Relaxed surfaces of PaB12 (P63/mmc)

Miller indices refer to the conventional cell with roughly a = 5.3 Å, c = 8.7 Å. A slab's termination, or an adsorbate's site, needn't be the most stable one. Unless it was free, the lattice is the bulk crystal's, which may come from another functional.

A (10-10) slab (72 B and 6 Pa atoms), relaxed in r2SCAN with the first 26 atoms held:
78
Lattice="5.31 0 0 0 8.6225 0 0 0 28.2575" pbc="T T F"
B 1.717 6.467 12.349
B 3.593 6.467 12.349
B 1.795 2.156 12.393
B 3.515 2.156 12.393
B 0.898 0.675 12.865
B 4.412 0.675 12.865
B 0.898 3.636 12.865
B 4.412 3.636 12.865
B 1.757 4.986 13.361
B 3.553 4.986 13.361
B 1.757 7.948 13.361
B 3.553 7.948 13.361
B 0.86 6.467 13.833
B 4.45 6.467 13.833
B 0.938 2.156 13.878
B 4.372 2.156 13.878
B 2.655 4.986 14.916
B 2.655 7.948 14.916
Pa 0 0 15.412
B 1.798 2.156 15.368
B 3.512 2.156 15.368
Pa 0 4.311 15.412
B 1.798 6.467 15.457
B 3.512 6.467 15.457
B 2.655 0.675 15.909
B 2.655 3.636 15.909
B 4.475 2.05 7.877
B 0.835 2.261 7.877
B 4.606 6.116 7.958
B 0.704 6.818 7.958
B 3.695 0.545 8.116
B 1.615 3.766 8.116
B 2.039 0.894 8.41
B 3.272 3.417 8.41
B 0.659 5.136 8.477
B 4.651 7.798 8.477
B 4.208 4.799 8.822
B 1.102 8.135 8.822
B 3.473 1.892 9.236
B 1.837 2.419 9.236
B 3.483 6.393 9.232
B 1.827 6.541 9.232
B 5.256 4.994 10.366
B 0.055 7.94 10.366
B 4.442 2.074 10.747
B 0.868 2.238 10.747
B 0.863 6.417 10.815
B 4.447 6.517 10.815
Pa 2.623 4.37 10.881
Pa 2.687 8.564 10.881
B 0.064 0.692 11.291
B 5.246 3.619 11.291
B 0.893 6.469 16.894
B 4.417 6.465 16.894
B 0.856 2.156 17.003
B 4.454 2.155 17.003
B 1.755 0.675 17.465
B 3.556 0.673 17.465
B 1.754 3.639 17.465
B 3.555 3.636 17.465
B 0.908 5.005 17.978
B 4.401 5.004 17.978
B 0.909 7.93 17.978
B 4.402 7.928 17.978
B 1.827 6.468 18.299
B 3.483 6.466 18.299
B 1.741 2.157 18.485
B 3.569 2.154 18.485
B 5.309 5.031 19.645
B 0.001 7.903 19.645
Pa 2.655 4.41 19.83
Pa 2.656 8.524 19.83
B 0.92 6.466 19.917
B 4.39 6.468 19.917
B 0.914 2.157 20.04
B 4.396 2.155 20.04
B 0.001 0.794 20.238
B 5.309 3.517 20.238

A (0001) slab (48 B and 4 Pa atoms), relaxed in r2SCAN with the first 26 atoms held:
52
Lattice="5.31 0 0 -2.655 4.5986 0 0 0 31.2643" pbc="T T F"
B -0.86 1.58 12.061
B 0.86 1.58 12.061
B -1.717 3.064 12.061
B 1.717 3.064 12.061
B -0.857 4.554 12.061
B 0.857 4.554 12.061
B 2.655 0.496 13.542
B 1.757 2.051 13.542
B 3.553 2.051 13.542
Pa 0 0 14.217
B -0.898 2.548 14.892
B 0.898 2.548 14.892
B 0 4.102 14.892
B 1.798 0.045 16.373
B 3.512 0.045 16.373
B 0.938 1.535 16.373
B 4.372 1.535 16.373
B 1.795 3.019 16.373
B 3.515 3.019 16.373
B -0.898 2.548 17.853
B 0.898 2.548 17.853
B 0 4.102 17.853
Pa 0 0 18.528
B 2.655 0.496 19.203
B 1.757 2.051 19.203
B 3.553 2.051 19.203
B 1.754 0.01 7.742
B 3.556 0.01 7.742
B 0.886 1.514 7.742
B 4.424 1.514 7.742
B 1.787 3.074 7.742
B 3.524 3.074 7.742
B -0.876 2.56 9.22
B 0.876 2.56 9.22
B 0 4.077 9.22
Pa 0 0 9.967
B 2.655 0.507 10.569
B 1.766 2.046 10.569
B 3.544 2.046 10.569
B -0.86 1.575 20.678
B 0.86 1.575 20.678
B -1.721 3.066 20.678
B 1.721 3.066 20.678
B -0.861 4.556 20.678
B 0.861 4.556 20.678
B 2.655 0.534 22.193
B 1.79 2.032 22.193
B 3.52 2.032 22.193
Pa 0 0 22.636
B -0.8 2.604 23.388
B 0.8 2.604 23.388
B 0 3.989 23.388

A (10-11) slab (72 B and 6 Pa atoms), relaxed in r2SCAN with the first 26 atoms held:
78
Lattice="5.31 0 0 2.655 9.7722 0 0 0 26.9983" pbc="T T F"
B 0.86 2.121 11.808
B 4.45 2.121 11.808
B 2.655 0.305 12.067
B 1.757 3.65 12.088
B 3.553 3.65 12.088
Pa 2.655 9.248 12.187
B 4.412 5.074 12.286
B 6.208 5.074 12.286
B 5.31 8.419 12.307
B 1.795 6.603 12.566
B 3.515 6.603 12.566
B 1.798 1.357 13.241
B 3.512 1.357 13.241
B 2.655 2.918 13.46
B 4.412 7.687 13.679
B 6.208 7.687 13.679
B 4.372 5.904 13.876
B 6.248 5.904 13.876
Pa 5.31 3.28 14.216
B 0.938 0.656 14.556
B 4.372 0.656 14.556
B 3.553 8.645 14.752
B 7.067 8.645 14.752
B 2.655 3.642 14.971
B 1.798 5.203 15.191
B 3.512 5.203 15.191
B 3.818 3.966 7.552
B 2.127 4.181 7.7
B 4.563 5.509 7.92
B 5.139 2.612 7.958
B 6.442 5.468 8.133
B 3.791 7.028 8.129
Pa 2.695 1.716 8.355
B 2.04 7.199 8.377
B 5.284 1.032 8.476
B 4.551 8.543 8.47
B 6.261 8.59 8.468
B 0.989 3.586 9.005
B 4.51 3.595 9.215
B 0.963 0.017 9.438
B 4.358 0.052 9.514
B 5.406 5.061 9.469
B 3.502 7.956 9.702
B 7.056 8.089 9.88
Pa 2.734 5.428 10.205
B 1.745 2.815 10.468
B 3.604 2.84 10.506
B 1.744 0.992 10.656
B 3.541 1.025 10.677
B 5.367 5.84 10.944
B 4.44 7.347 11.108
B 6.169 7.411 11.157
B 4.414 9.722 15.883
B 6.163 9.739 15.897
B 0.847 1.488 16.134
Pa 5.302 7.07 16.084
B 2.617 7.88 16.147
B 4.352 1.536 16.18
B 1.75 2.915 16.33
B 3.521 3.033 16.417
B 2.687 6.212 16.413
B 6.245 4.5 16.623
B 4.518 4.548 16.699
B 3.459 8.979 17.331
B 7.064 8.826 17.409
B 5.181 0.681 17.522
B 3.855 5.722 17.833
B 1.754 3.707 17.919
B 3.494 4.055 18.127
B 2.186 5.387 18.052
Pa 2.637 1.073 18.164
B 4.422 8.364 18.474
B 6.008 8.075 18.612
B 4.889 6.816 18.692
B 6.49 6.46 18.768
B 5.128 1.587 18.943
B 6.081 2.847 18.891
B 4.439 3.013 19.006

A (11-22) slab (120 B and 10 Pa atoms), relaxed in r2SCAN:
130
Lattice="9.1972 0 0 0 10.1264 0 0 0 26.8279" pbc="T T F"
B 2.861 0.166 7.928
B 2.007 8.863 8.087
B 4.465 1.052 8.249
B 0.611 7.933 8.421
B 9.162 6.378 8.471
B 1.6 1.247 8.569
B 7.692 1.597 8.629
B 3.954 2.601 8.646
B 6.166 4.91 8.623
B 7.632 10.053 8.601
B 6.009 6.586 8.697
B 6.16 0.815 8.898
B 3.036 6.224 8.914
Pa 9.171 3.697 9.022
B 7.571 5.913 8.965
Pa 4.603 8.685 9.02
B 9.173 0.799 9.064
B 4.592 5.693 9.105
B 8.913 9.178 9.145
B 4.917 3.945 9.163
B 1.435 5.987 9.194
B 2.347 2.59 9.276
B 2.254 7.658 9.25
B 3.118 1.033 9.422
B 6.515 3.778 10.032
B 6.782 7.275 10.018
B 7.268 8.882 9.984
B 6.983 2.181 10.052
B 8.6 1.61 10.7
B 1.912 3.343 10.725
B 4.491 4.902 10.686
B 7.628 4.979 10.74
B 1.563 5.101 10.726
B 5.212 6.613 10.736
B 0.127 10.064 10.659
B 6.177 10.052 10.743
B 2.674 8.393 10.781
B 3.109 0.055 10.86
Pa 0.054 7.391 11.192
Pa 4.561 2.303 11.255
B 0.389 2.782 11.471
B 3.013 4.543 11.482
B 9.132 4.524 11.502
B 6.119 4.654 11.548
B 6.796 6.313 11.532
B 4.211 7.801 11.49
B 4.703 9.543 11.524
B 1.587 9.654 11.469
B 7.681 9.705 11.531
B 7.039 1.232 11.553
B 2.513 0.786 12.341
B 1.985 2.391 12.268
B 2.049 5.836 12.281
B 2.623 7.414 12.286
B 4.118 0.295 13.009
B 6.59 1.951 13.004
B 9.102 3.631 12.982
B 6.124 3.694 13.01
B 0.467 5.384 13.021
B 7.211 7.023 12.991
B 4.7 8.67 13.003
B 7.67 8.764 13.002
B 3.013 3.626 13.098
B 1.592 8.687 13.072
Pa 9.193 0.895 13.394
Pa 4.594 5.941 13.434
B 7.612 3.21 13.73
B 5.066 1.452 13.807
B 1.525 3.142 13.818
B 4.503 3.206 13.846
B 1.992 4.885 13.824
B 8.716 6.542 13.819
B 3.071 8.199 13.826
B 0.102 8.293 13.825
B 6.191 8.276 13.756
B 2.612 9.94 13.837
B 6.648 1 14.547
B 7.112 6.05 14.487
B 7.221 9.549 14.542
B 6.584 4.445 14.56
B 2.198 0.524 15.296
B 1.52 2.183 15.28
B 4.533 2.313 15.326
B 7.612 2.293 15.346
B 2.441 5.604 15.275
B 3.083 7.258 15.297
B 0.104 7.42 15.304
B 8.81 9.162 15.337
B 4.988 4.055 15.357
B 6.185 7.309 15.359
Pa 9.16 4.533 15.573
Pa 4.653 9.572 15.636
B 7.708 6.782 15.968
B 7.273 8.57 16.047
B 0.613 0.224 16.092
B 6.162 1.735 16.102
B 3.029 1.857 16.088
B 9.089 1.934 16.141
B 6.511 3.493 16.103
B 4.001 5.226 16.128
B 1.578 6.911 16.085
B 4.726 6.899 16.169
B 1.916 3.058 16.796
B 2.385 4.656 16.776
B 2.669 8.08 16.844
B 2.184 9.688 16.81
B 7.717 5.803 17.406
B 6.033 0.849 17.633
B 6.946 4.246 17.552
B 6.852 9.305 17.578
B 9.191 1.143 17.723
B 0.318 2.891 17.665
B 4.315 7.785 17.683
Pa 4.573 3.139 17.806
B 4.575 6.038 17.764
Pa 0.005 8.278 17.807
B 7.635 0.612 17.914
B 2.972 0.923 17.863
B 1.561 6.022 17.93
B 1.411 0.251 18.131
B 1.568 1.927 18.205
B 8.552 4.236 18.182
B 3.093 5.239 18.199
B 3.034 6.909 18.227
B 6.199 5.589 18.259
B 4.564 0.458 18.357
B 5.21 9.03 18.407
B 9.064 5.784 18.579
B 6.605 8.1 18.741
B 7.459 6.671 18.9

A (10-13) slab (120 B and 10 Pa atoms), relaxed in r2SCAN with the first 49 atoms held:
130
Lattice="5.31 0 0 2.655 16.2688 0 0 0 27.4586" pbc="T T F"
B 1.717 6.026 11.61
B 3.593 6.026 11.61
B 2.655 3.064 11.715
B 5.31 8.533 11.789
B 3.553 10.988 11.847
B 7.067 10.988 11.847
B 1.757 0.188 11.921
B 3.553 0.188 11.921
B 3.512 13.55 11.992
B 7.108 13.55 11.992
B 0.86 4.767 12.397
B 4.45 4.767 12.397
Pa 2.655 8.47 12.625
B 4.45 12.172 12.852
B 6.17 12.172 12.852
B 0.898 0.482 13.328
B 4.412 0.482 13.328
B 1.798 3.39 13.258
B 3.512 3.39 13.258
B 1.757 5.952 13.402
B 3.553 5.952 13.402
B 5.31 8.406 13.46
B 2.655 13.876 13.534
B 3.593 10.914 13.639
B 7.027 10.914 13.639
Pa 5.31 14.654 13.843
B 0.938 2.126 14.047
B 4.372 2.126 14.047
B 2.655 4.633 14.226
B 2.655 15.433 14.152
B 4.412 7.088 14.284
B 6.208 7.088 14.284
B 4.453 9.65 14.429
B 6.167 9.65 14.429
B 3.553 12.557 14.358
B 7.067 12.557 14.358
B 1.795 0.867 14.834
B 3.515 0.867 14.834
Pa 5.31 4.57 15.062
B 1.795 8.273 15.29
B 3.515 8.273 15.29
B 3.512 15.759 15.695
B 7.108 15.759 15.695
B 0.898 2.052 15.84
B 4.412 2.052 15.84
B 4.412 12.852 15.766
B 6.208 12.852 15.766
B 2.655 4.507 15.897
B 5.31 9.976 15.971
B 1.609 3.844 8.03
Pa 5.268 0.072 8.086
B 3.247 3.532 8.247
B 5.594 5.027 8.34
B 5.402 6.664 8.413
B 6.972 11.467 8.441
B 7.025 13.313 8.5
B 3.17 10.844 8.566
B 5.388 16.083 8.57
B 0.853 2.402 8.744
B 4.375 2.373 8.732
B 3.303 13.746 8.702
B 6.131 8.058 8.889
B 4.43 7.866 8.972
Pa 2.625 6.104 9.14
B 4.392 9.801 9.053
B 6.156 10.018 9.151
B 6.178 14.677 9.299
B 4.411 14.833 9.273
B 4.407 4.08 9.39
B 2.81 12.323 9.425
B 3.497 1.125 9.543
B 1.742 1.117 9.552
B 0.854 3.993 9.562
B 3.47 8.688 9.998
B 1.8 8.754 9.981
Pa 5.286 12.382 10.29
B 3.501 16.007 10.398
B 7.047 15.965 10.369
B 4.412 7.345 10.813
B 6.176 7.373 10.765
B 1.747 4.38 10.921
B 3.555 4.386 10.867
B 4.431 9.859 10.951
B 6.201 9.873 10.987
B 2.64 1.509 11.079
B 2.687 12.288 11.102
B 6.204 14.747 11.202
B 4.407 14.773 11.205
Pa 5.288 2.302 11.432
B 4.344 6.984 16.137
B 6.256 6.983 16.107
Pa 2.641 10.707 16.206
B 4.375 14.491 16.482
B 6.238 14.521 16.5
B 5.369 0.75 16.582
B 5.286 11.53 16.613
B 1.782 3.183 16.731
B 3.554 3.171 16.702
B 6.205 8.641 16.827
B 4.4 8.664 16.781
B 1.759 5.678 16.875
B 3.519 5.638 16.952
B 3.49 13.261 17.311
Pa 2.643 0.674 17.381
B 7.059 13.293 17.439
B 0.833 4.344 17.701
B 4.479 4.279 17.718
B 3.497 9.081 18.139
B 6.186 11.763 18.084
B 0.278 0.689 18.277
B 1.772 8.887 18.312
B 4.473 12.015 18.279
B 4.415 14.318 18.402
B 6.295 14.709 18.36
B 3.573 3.006 18.536
B 1.808 3.256 18.636
Pa 5.305 6.935 18.575
B 1.801 5.188 18.702
B 5.78 13.191 18.703
B 3.483 4.926 18.834
B 1.835 10.652 18.952
B 3.523 10.742 19.012
B 3.298 15.429 18.964
B 0.618 2.168 19.093
B 4.391 1.556 19.21
B 7.061 16.052 19.157
B 2.795 6.356 19.303
B 2.983 7.989 19.329
B 5.941 9.529 19.401
B 4.308 9.235 19.624

A (10-12) slab (96 B and 8 Pa atoms), relaxed in r2SCAN with the first 41 atoms held:
104
Lattice="5.31 0 0 0 12.607 0 0 0 28.3728" pbc="T T F"
B 0.86 6.219 11.945
B 4.45 6.219 11.945
B 1.717 12.556 11.914
B 3.593 12.556 11.914
B 2.655 8.022 12.284
Pa 2.655 2.543 12.437
Pa 0 8.846 12.437
B 2.655 9.67 12.59
B 0.86 11.473 12.929
B 4.45 11.473 12.929
B 1.717 5.136 12.96
B 3.593 5.136 12.96
B 0 2.642 13.269
B 1.757 6.888 13.348
B 3.553 6.888 13.348
B 1.757 0.222 13.687
B 3.553 0.222 13.687
B 0.857 4.05 13.979
B 4.453 4.05 13.979
B 1.798 10.288 14.04
B 3.512 10.288 14.04
B 0.898 1.508 14.332
B 4.412 1.508 14.332
B 0.898 7.449 14.672
B 4.412 7.449 14.672
B 2.655 11.695 14.751
B 1.795 2.865 15.09
B 3.515 2.865 15.09
B 0.938 9.201 15.059
B 4.372 9.201 15.059
B 0 4.667 15.43
Pa 2.655 5.491 15.582
Pa 0 11.795 15.582
B 0 6.315 15.735
B 0.938 1.782 16.105
B 4.372 1.782 16.105
B 1.795 8.118 16.075
B 3.515 8.118 16.075
B 2.655 11.894 16.414
B 0.898 3.533 16.493
B 4.412 3.533 16.493
B 1.833 4.269 8.08
B 3.477 4.269 8.08
B 2.655 5.552 8.522
B 0 12.536 8.641
B 0.867 3.122 8.729
B 4.443 3.122 8.729
B 1.804 9.605 8.931
B 3.506 9.605 8.931
B 0 10.938 8.916
B 0.865 1.278 8.951
B 4.445 1.278 8.951
Pa 0 5.898 9.401
Pa 2.655 12.1 9.464
B 1.823 2.223 9.847
B 3.487 2.223 9.847
B 0.887 8.414 9.775
B 4.423 8.414 9.775
B 2.655 6.017 10.143
B 0.871 10.184 10.219
B 4.439 10.184 10.219
B 0.881 3.573 10.54
B 4.429 3.573 10.54
B 1.788 7.399 10.82
B 3.522 7.399 10.82
B 0.881 1.072 10.876
B 4.429 1.072 10.876
B 1.756 4.854 11.19
B 3.554 4.854 11.19
B 1.752 10.797 11.532
B 3.558 10.797 11.532
B 0 2.429 11.597
B 0.901 9.495 16.816
B 4.409 9.495 16.816
B 1.772 0.644 17.154
B 3.538 0.644 17.154
B 0.859 6.947 17.172
B 4.451 6.947 17.172
B 1.775 10.753 17.466
B 3.535 10.753 17.466
B 1.74 4.171 17.82
B 3.57 4.171 17.82
B 0 8.36 17.82
B 1.686 5.885 18.2
B 3.624 5.885 18.2
B 0.834 12.077 18.188
B 4.476 12.077 18.188
Pa 0 2.226 18.584
Pa 2.655 8.354 18.618
B 1.79 0.429 19.077
B 3.52 0.429 19.077
B 2.655 3.409 19.118
B 0.993 4.667 19.313
B 4.317 4.667 19.313
B 1.798 11.13 19.279
B 3.512 11.13 19.279
B 2.655 1.784 19.358
B 0 8.595 19.595
B 1.807 6.053 20.045
B 3.503 6.053 20.045
B 0.805 10.031 20.006
B 4.505 10.031 20.006
B 0.809 7.313 20.352
B 4.501 7.313 20.352

A (20-21) slab (120 B and 10 Pa atoms), relaxed in r2SCAN with the first 49 atoms held:
130
Lattice="5.31 0 0 2.655 17.8477 0 0 0 26.467" pbc="T T F"
B 4.45 10.007 11.4
B 6.17 10.007 11.4
B 1.757 8.455 11.474
B 3.553 8.455 11.474
Pa 5.31 16.663 11.54
B 4.412 7.023 11.606
B 6.208 7.023 11.606
B 1.795 5.471 11.68
B 3.515 5.471 11.68
B 0.857 0.91 12.052
B 4.453 0.91 12.052
B 1.757 11.317 12.237
B 3.553 11.317 12.237
B 2.655 17.187 12.193
B 5.31 3.761 12.345
B 4.372 14.185 12.467
B 6.248 14.185 12.467
Pa 2.655 2.981 12.651
B 1.717 9.625 12.834
B 3.593 9.625 12.834
B 5.31 2.201 12.956
B 5.31 6.622 13.108
B 4.412 12.493 13.064
B 6.208 12.493 13.064
B 0.857 5.052 13.249
B 4.453 5.052 13.249
B 1.795 0.491 13.621
B 3.515 0.491 13.621
B 3.553 16.786 13.696
B 7.067 16.786 13.696
Pa 2.655 7.147 13.761
B 4.412 15.354 13.827
B 6.208 15.354 13.827
B 3.515 13.802 13.902
B 7.105 13.802 13.902
B 4.453 9.241 14.274
B 6.167 9.241 14.274
B 5.31 7.671 14.415
B 0.898 1.8 14.459
B 4.412 1.8 14.459
B 5.31 12.092 14.567
B 1.717 4.668 14.689
B 3.593 4.668 14.689
Pa 2.655 11.312 14.872
B 0.938 0.109 15.056
B 4.372 0.109 15.056
B 5.31 10.532 15.178
B 1.757 2.977 15.286
B 3.553 2.977 15.286
B 6.47 12.571 7.883
B 4.883 12.17 8.003
B 3.42 14.954 8.059
B 2.705 4.782 8.221
B 7.303 15.598 8.233
B 2.332 1.489 8.379
B 6.054 10.996 8.36
B 2.101 13.82 8.357
B 2.836 3.126 8.508
Pa 5.337 4.286 8.463
B 4.473 10.679 8.545
B 3.842 13.445 8.57
B 1.786 6.134 8.694
B 3.593 6.156 8.673
B 2.661 7.511 8.918
B 1.504 0.123 9.056
B 0.672 1.633 9.141
B 4.189 1.78 9.091
B 3.327 16.445 9.064
B 3.259 0.276 9.316
Pa 5.321 8.252 9.425
B 4.523 14.898 9.384
B 6.168 15.05 9.43
B 6.892 16.666 9.407
B 1.783 10.418 9.674
B 3.492 10.312 9.776
B 2.589 8.817 9.911
B 1.688 2.906 9.979
B 3.541 3.002 10.12
B 2.708 13.226 10.141
B 0.948 5.827 10.238
B 4.411 5.851 10.246
B 1.71 1.184 10.562
Pa 5.33 12.575 10.578
B 3.592 1.37 10.696
B 2.642 11.647 10.702
B 0.907 4.138 10.857
B 4.421 4.184 10.868
B 2.613 16.137 10.894
B 7.123 14.533 10.959
B 3.532 14.609 10.96
B 5.225 14.926 15.309
B 4.397 13.327 15.476
B 6.127 13.432 15.508
B 4.434 7.265 15.887
B 6.203 7.373 15.943
B 3.57 8.849 15.86
B 1.845 8.913 15.927
Pa 2.582 15.521 15.906
B 4.495 4.3 16.031
B 3.578 5.823 16.035
B 0.86 4.322 16.065
B 1.762 5.873 16.116
B 5.248 16.053 16.537
B 6.148 17.528 16.491
B 4.364 17.624 16.628
B 6.376 10.329 16.707
B 2.7 2.597 16.939
B 3.412 12.895 16.912
Pa 5.331 1.97 17.028
B 4.687 10.017 17.071
B 6.977 13.202 17.052
B 4.237 8.26 17.325
B 6.073 8.748 17.396
B 2.148 11.594 17.416
B 2.866 0.943 17.468
B 1.832 4.042 17.613
B 3.59 3.996 17.606
B 2.754 5.575 17.654
B 3.789 11.342 17.729
B 4.22 16.033 17.9
Pa 5.331 5.822 18.001
B 3.348 14.321 18.083
B 6.152 16.097 18.053
B 3.257 17.392 18.068
B 6.873 17.676 18.164
B 1.997 8.132 18.257
B 4.348 12.886 18.336
B 3.223 7.157 18.373
B 5.916 13.404 18.437
B 7.013 14.604 18.363

A (21-30) slab (144 B and 12 Pa atoms), relaxed in r2SCAN:
156
Lattice="8.6225 0 0 0 14.049 0 0 0 26.0007" pbc="T T F"
B 6.769 9.32 7.816
B 6.767 11.012 7.883
Pa 4.398 5.151 8.021
B 5.475 7.884 7.952
B 6.705 13.921 8.052
B 3.889 7.812 8.338
B 6.699 6.751 8.423
B 8.005 7.849 8.358
B 5.863 12.407 8.358
B 5.123 0.044 8.464
B 3.731 0.944 8.452
B 7.589 12.448 8.461
B 8.119 0.154 8.832
B 2.643 6.839 8.787
B 0.783 1.343 8.884
B 2.033 3.667 8.933
B 3.343 2.515 9.117
B 0.474 2.992 9.117
B 6.086 3.782 9.097
B 2.542 8.546 9.099
B 0.889 7.51 9.21
B 6.585 8.315 9.178
B 2.34 0.788 9.373
B 2.083 5.355 9.404
Pa 4.736 10.12 9.363
B 2.244 10.17 9.449
B 6.486 0.778 9.546
B 6.645 5.359 9.481
Pa 8.449 10.051 9.668
B 7.713 3.725 9.808
B 4.727 3.236 9.896
B 5.191 12.89 9.916
B 1.815 2.347 10.061
B 6.329 2.417 10.101
B 2.44 11.633 10.118
B 6.621 11.959 10.149
B 8.125 12.858 10.074
B 3.55 5.954 10.242
B 4.985 4.967 10.417
B 0.733 6.154 10.461
B 2.366 13.374 10.498
B 7.925 5.222 10.642
B 3.418 7.748 10.679
B 3.812 12.447 10.718
B 1.952 8.715 10.775
B 6.341 8.781 10.782
B 0.507 7.808 10.945
B 6.577 13.512 10.859
B 0.855 12.548 11.023
B 2.159 5.469 11.175
Pa 4.381 1.024 11.289
B 6.376 5.821 11.295
B 1.964 10.348 11.265
B 6.422 10.595 11.29
Pa 8.422 1.109 11.383
B 4.772 8.391 11.494
B 4.851 3.652 11.689
B 7.762 8.411 11.732
B 1.94 2.646 11.816
B 7.82 3.805 11.758
B 1.926 7.26 11.76
B 3.516 11.072 11.824
B 6.388 2.767 11.941
B 6.255 7.43 11.878
B 4.862 10.092 12.067
B 0.586 11.045 12.078
B 2.065 4.255 12.32
B 7.805 10.134 12.285
B 1.926 13.648 12.327
B 3.534 12.792 12.437
B 3.499 3.249 12.546
B 6.286 4.422 12.492
B 6.479 13.747 12.521
B 0.528 3.411 12.718
B 0.564 12.669 12.746
Pa 4.148 5.983 12.911
B 2.1 10.571 12.926
B 1.963 1.228 12.991
B 6.275 10.814 13.01
B 6.411 1.471 13.074
Pa 8.459 6.059 13.09
B 4.839 8.631 13.283
B 4.875 13.422 13.255
B 1.975 7.62 13.509
B 7.811 8.793 13.454
B 2.168 12.344 13.479
B 7.845 13.299 13.564
B 3.494 1.908 13.715
B 6.376 7.787 13.681
B 6.237 12.443 13.673
B 4.897 0.997 13.923
B 0.551 1.95 13.933
B 1.944 4.612 14.123
B 2.077 9.275 14.06
B 7.828 0.97 14.176
B 6.238 4.782 14.24
B 3.509 8.237 14.243
B 6.252 9.396 14.185
B 3.451 3.631 14.269
B 0.54 8.39 14.312
B 0.461 3.651 14.507
Pa 4.111 10.933 14.618
B 2.111 1.447 14.711
B 6.275 1.694 14.735
B 2.065 6.221 14.706
Pa 0.069 11.018 14.712
B 6.47 6.573 14.826
B 5.167 13.543 14.978
B 4.818 4.234 15.055
B 2.266 12.579 15.142
B 2.03 3.261 15.219
B 6.263 3.327 15.226
B 7.73 4.294 15.321
B 8.123 13.644 15.283
B 3.614 6.82 15.359
B 5.044 5.888 15.54
B 6.677 12.717 15.502
B 0.674 7.075 15.583
B 7.862 6.088 15.759
B 2.31 0.083 15.852
B 6.752 0.409 15.883
B 2.018 9.625 15.9
B 6.126 9.695 15.94
B 3.814 13.233 15.926
B 0.416 8.806 16.105
B 0.879 13.201 16.084
B 3.402 8.317 16.193
Pa 4.138 1.991 16.332
B 2.333 6.683 16.519
B 2.174 11.264 16.454
Pa 0.425 1.922 16.637
B 6.555 1.872 16.552
B 6.395 6.687 16.597
B 6.652 11.254 16.628
B 2.273 3.727 16.823
B 5.2 4.532 16.791
B 6.854 3.496 16.902
B 1.775 8.26 16.904
B 4.785 9.05 16.884
B 7.654 9.528 16.884
B 6.345 8.375 17.068
B 5.094 10.699 17.117
B 6.954 5.203 17.214
B 3.808 11.888 17.168
B 8.043 11.098 17.548
B 0.812 11.998 17.537
B 3.278 13.643 17.539
B 3.694 4.193 17.643
B 2.388 5.291 17.578
B 1.552 13.684 17.643
B 8.2 4.23 17.663
B 2.394 12.17 17.948
B 1.164 4.158 18.048
Pa 0.086 6.891 17.98
B 2.456 1.03 18.118
B 2.458 2.722 18.184
